Relaxed structures: P21/m HfTe3(001) on P42/mnm GeO2(110)

4 cells of HfTe3(001) on 5 of GeO2(110), with [1-10] along [1-11]; the film is strained by +1.5% and −5.0% in the plane and +1.8% along its normal. The learned potential PET-MAD placed the film on the substrate, for up to three pairs of terminations. DFT then relaxed up to 6 Å on each side of the interface, with the rest of the substrate held and the rest of the film rigid, and the same atoms of each slab alone.

The strained slab of P21/m HfTe3(001) alone (16 Hf and 48 Te atoms), relaxed in r2SCAN+rVV10:
64
Lattice="2.8753 6.2219 0 -11.5011 6.2219 0 0 0 30.24" pbc="T T F"
Te -2.692 1.929 6.574
Te -0.029 3.454 6.578
Te -4.848 5.04 6.574
Te -9.374 6.565 6.579
Te -2.186 6.564 6.578
Te -7.005 8.151 6.574
Te -4.342 9.676 6.578
Te -9.161 11.261 6.574
Hf -4.952 2.693 8.313
Hf -7.109 5.804 8.314
Hf 0.08 5.804 8.313
Hf -9.265 8.915 8.314
Te -0.281 1.137 9.453
Te -2.438 4.248 9.453
Te -4.594 7.359 9.453
Te -6.751 10.47 9.453
Te -6.029 4.25 10.541
Te 1.159 4.25 10.541
Te -8.186 7.361 10.541
Te -0.998 7.361 10.541
Hf -1.357 2.692 11.69
Hf -10.702 5.803 11.69
Hf -3.514 5.803 11.69
Hf -5.67 8.914 11.69
Te -3.642 3.501 13.414
Te -8.405 5.01 13.377
Te -1.217 5.01 13.377
Te -5.798 6.612 13.414
Te 1.39 6.612 13.414
Te -10.562 8.121 13.377
Te -3.373 8.121 13.377
Te -7.955 9.723 13.414
Te -6.043 4.265 16.822
Te 1.145 4.265 16.822
Te -8.199 7.376 16.822
Te -1.011 7.376 16.822
Te -1.259 2.736 16.868
Te -10.603 5.847 16.868
Te -3.415 5.847 16.868
Te -5.572 8.958 16.868
Hf -8.308 5.061 18.552
Hf -1.119 5.061 18.552
Hf -10.464 8.171 18.552
Hf -3.276 8.171 18.552
Te -3.639 3.505 19.717
Te -5.796 6.616 19.717
Te 1.392 6.615 19.717
Te -7.952 9.726 19.717
Te -0.04 3.507 20.769
Te -9.385 6.618 20.769
Te -2.197 6.618 20.769
Te -4.353 9.729 20.769
Hf -2.565 1.946 21.94
Hf -4.722 5.057 21.94
Hf -6.878 8.168 21.94
Hf -9.035 11.279 21.94
Te -0.291 1.185 23.627
Te -4.839 2.71 23.639
Te -2.447 4.296 23.627
Te -6.996 5.821 23.639
Te 0.192 5.821 23.639
Te -4.604 7.407 23.627
Te -9.152 8.932 23.639
Te -6.76 10.518 23.627
